Relaxed point defects in K2PdP2 (Cmcm)

Each is one defect in a periodic cell, named by the atoms that it adds and removes. Nearby atoms may have rearranged, and its site needn't be the most stable one. Unless it was free, the lattice is the bulk crystal's, which may come from another functional.

One K vacancy (K39P40Pd20, charge -1), relaxed in r2SCAN+rVV10:
99
Lattice="3.1414 7.0117 -11.6735 3.1414 -7.0117 -11.6735 -12.5656 0 -11.6735" pbc="T T T"
Pd -6.287 0.042 -32.105
P -7.365 1.59 -30.629
P -5.2 1.59 -30.641
Pd -6.276 -0.009 -29.199
Pd -0.027 -0.006 -29.187
P -5.191 -1.603 -27.76
K -6.298 2.981 -27.777
P -7.353 -1.567 -27.731
K -3.151 1.138 -27.735
Pd -6.223 -0.003 -26.29
Pd 0.016 -0.007 -26.26
P -5.095 1.572 -24.865
P -8.344 -5.425 -24.824
K -6.323 -2.921 -24.812
K -3.117 -1.143 -24.803
P -7.247 1.607 -24.844
P -1.052 1.564 -24.788
P 1.11 1.567 -24.802
Pd -6.146 0.026 -23.367
Pd 0.041 -0.023 -23.342
K -6.298 -5.87 -21.891
K -3.137 -4.081 -21.896
K -9.426 -3.996 -21.887
P -5.124 -1.572 -21.891
P -1.044 -1.598 -21.889
P 1.12 -1.621 -21.889
P -7.281 -1.5 -21.893
K 3.145 1.138 -21.88
K -3.135 1.175 -21.884
K -6.53 2.86 -21.883
K -0.01 2.934 -21.882
P -4.268 5.392 -21.883
P -8.347 5.493 -21.889
Pd -6.152 0.02 -20.413
Pd 0.043 -0.023 -20.434
K -9.431 -0.769 -19.379
P -4.256 -5.443 -18.975
P -2.094 -5.449 -18.986
K -0.016 -2.953 -18.974
K -6.332 -2.923 -18.976
K -3.127 -1.162 -18.972
K 3.16 -1.152 -18.969
P -1.06 1.564 -18.997
P 1.105 1.562 -18.97
K -9.426 4.005 -19.04
K -3.132 4.055 -18.966
K -6.303 5.859 -18.98
P -7.257 1.598 -18.94
P -5.104 1.562 -18.91
Pd -6.245 -0.014 -17.495
Pd -0.007 -0.01 -17.522
K -3.147 -4.084 -16.051
P -7.368 -1.575 -16.051
P -1.096 -1.607 -16.08
P 1.066 -1.578 -16.056
K -9.442 1.073 -16.09
K -0.013 2.938 -16.071
P -2.067 5.433 -16.061
K -0.006 -5.867 -16.036
K 3.146 -4.025 -16.002
P -5.206 -1.606 -16.023
K -3.151 1.103 -16.05
K 3.143 1.074 -16.011
K -6.281 2.94 -16.029
P -4.229 5.435 -16.039
P 2.037 5.413 -16.02
Pd -6.299 -0.009 -14.583
Pd -0.052 -0.018 -14.612
P -1.182 1.561 -13.19
P 0.971 1.588 -13.168
P 2.056 -5.415 -13.136
K -6.268 -2.953 -13.129
K 0.041 -2.926 -13.127
K -9.448 -1.154 -13.134
K -3.166 -1.164 -13.119
P -7.395 1.563 -13.129
P -5.231 1.559 -13.111
K 3.135 4.003 -13.057
K -3.157 4.053 -13.127
K 0.021 5.863 -13.13
K 3.145 -0.766 -12.719
Pd 3.141 -6.968 -11.672
Pd -6.33 -0.027 -11.67
Pd -0.135 0.015 -11.689
P -5.245 -1.599 -10.211
P -1.165 -1.574 -10.21
P 0.993 -1.51 -10.211
K -3.152 1.168 -10.22
K 0.242 2.857 -10.222
P 2.057 5.493 -10.215
Pd -6.328 -0.022 -8.758
Pd -0.134 0.019 -8.737
K 0.037 -2.922 -7.289
K -3.168 -1.146 -7.297
P 0.967 1.603 -7.262
P -1.185 1.57 -7.243
Pd -0.056 -0.003 -5.813
P 1.058 -1.572 -4.365
Pd -0.019 -0.007 -2.905

One Pd vacancy (K40P40Pd19, charge -2), relaxed in r2SCAN+rVV10:
99
Lattice="3.1414 7.0117 -11.6735 3.1414 -7.0117 -11.6735 -12.5656 0 -11.6735" pbc="T T T"
Pd -6.266 0.006 -32.173
P -7.353 1.588 -30.708
Pd -6.262 0.037 -29.219
P -7.361 -1.515 -27.758
K -3.152 1.139 -27.755
K -6.291 2.96 -27.753
P -5.199 -1.54 -27.743
Pd -6.282 0.03 -26.277
Pd -0.014 -0.002 -26.263
P -8.322 -5.296 -24.95
K -6.269 -2.956 -24.841
K -3.161 -1.134 -24.819
P -7.378 1.588 -24.806
P -5.213 1.585 -24.797
P -1.104 1.585 -24.814
P 1.062 1.567 -24.8
Pd -6.306 0 -23.353
Pd -0.035 0 -23.344
K -9.427 -4.208 -22.067
K -6.4 -5.984 -21.966
K -3.189 -4.08 -21.896
P -7.383 -1.581 -21.894
P -5.219 -1.58 -21.905
P -1.105 -1.587 -21.875
P 1.061 -1.571 -21.886
K 3.239 1.045 -21.947
K -3.154 1.128 -21.895
K -9.42 1.234 -21.855
K 0.039 2.942 -21.892
K -6.265 2.963 -21.88
P -8.331 5.265 -21.742
Pd -6.291 -0.02 -20.427
Pd -0.013 0.006 -20.432
P -8.324 -5.414 -19.035
P -4.218 -5.44 -18.975
P -2.053 -5.432 -18.964
K -6.281 -2.962 -18.989
K 0.036 -2.946 -18.963
K -9.43 -1.178 -18.976
K -3.137 -1.135 -18.969
K 3.216 -1.133 -19.004
P -5.198 1.554 -18.967
P -1.091 1.613 -18.993
P 1.077 1.579 -18.982
K -9.434 4.025 -18.97
K -3.172 4.073 -18.973
K -6.359 5.861 -19.029
P -7.36 1.533 -18.942
Pd -6.255 -0.032 -17.502
Pd -0.028 0.033 -17.517
P -1.084 -1.553 -16.053
P 1.077 -1.532 -16.078
K -3.146 1.135 -16.051
K -6.319 2.947 -16.057
P -4.23 5.433 -16.055
K 0.076 -5.861 -15.99
K -3.11 -4.072 -16.047
K 3.151 -4.024 -16.05
P -7.36 -1.579 -16.038
P -5.192 -1.613 -16.026
K -9.498 1.134 -16.016
K 3.147 1.178 -16.043
K -0.001 2.963 -16.03
P -2.064 5.441 -16.045
P 2.041 5.416 -15.985
Pd -6.27 -0.006 -14.588
Pd 0.009 0.021 -14.592
P 2.048 -5.263 -13.277
K 3.137 -1.233 -13.165
K -0.018 -2.962 -13.14
K -6.321 -2.941 -13.127
K -3.129 -1.127 -13.125
K -9.522 -1.044 -13.072
P -7.344 1.572 -13.133
P -5.177 1.587 -13.145
P -1.064 1.581 -13.115
P 1.101 1.582 -13.125
K -3.094 4.081 -13.123
K 0.118 5.985 -13.054
K 3.145 4.209 -12.953
Pd -6.248 0.002 -11.675
Pd 0.024 0 -11.667
P -7.344 -1.566 -10.22
P -5.178 -1.584 -10.206
P -1.07 -1.585 -10.223
P 1.096 -1.587 -10.214
K -3.122 1.134 -10.201
K -0.013 2.957 -10.178
P 2.04 5.298 -10.069
Pd -6.269 0.003 -8.757
Pd 0 -0.029 -8.743
K 0.008 -2.959 -7.267
K -3.13 -1.138 -7.264
P -1.084 1.541 -7.277
P 1.079 1.515 -7.261
Pd -6.282 0.001 -5.836
Pd -0.021 -0.036 -5.8
P 1.07 -1.587 -4.312
Pd -0.016 -0.004 -2.847
